Relaxed crystal structures

KGa2AlF6 (Fm-3m), relaxed in r2SCAN:
{"group": "Fm-3m", "cell": {"a": 8.538}, "sites": [["K", "4a", 0, 0, 0], ["Ga", "8c", 0.25, 0.25, 0.25], ["Al", "4b", 0.5, 0.5, 0.5], ["F", "24e", 0.2885, 0, 0]]}

LiAg2GaF6 (Fm-3m), relaxed in r2SCAN:
{"group": "Fm-3m", "cell": {"a": 7.73}, "sites": [["Li", "4a", 0, 0, 0], ["Ag", "8c", 0.25, 0.25, 0.25], ["Ga", "4b", 0.5, 0.5, 0.5], ["F", "24e", 0.256, 0, 0]]}
